Relaxed crystal structures

KAuF2 (R-3m), relaxed in r2SCAN:
{"group": "R-3m", "cell": {"a": 3.936, "c": 19.545}, "sites": [["Au", "3a", 0, 0, 0], ["K", "3b", 0, 0, 0.5], ["F", "6c", 0, 0, 0.1018]]}

YAu3F6 (P-31m), relaxed in r2SCAN:
{"group": "P-31m", "cell": {"a": 5.756, "c": 6.06}, "sites": [["Y", "1a", 0, 0, 0], ["Au", "3g", 0.5, 0, 0.5], ["F", "6k", 0.311, 0, 0.2061]]}

Na2AgAuF4 (P2/m), relaxed in r2SCAN:
{"group": "P2/m", "cell": {"a": 5.59, "b": 3.258, "c": 6.803, "beta": 105.68}, "sites": [["Au", "1a", 0, 0, 0], ["Ag", "1e", 0.5, 0.5, 0], ["Na", "1f", 0, 0.5, 0.5], ["Na", "1g", 0.5, 0, 0.5], ["F", "2m", 0.0994, 0, 0.3057], ["F", "2n", 0.6084, 0.5, 0.3187]]}
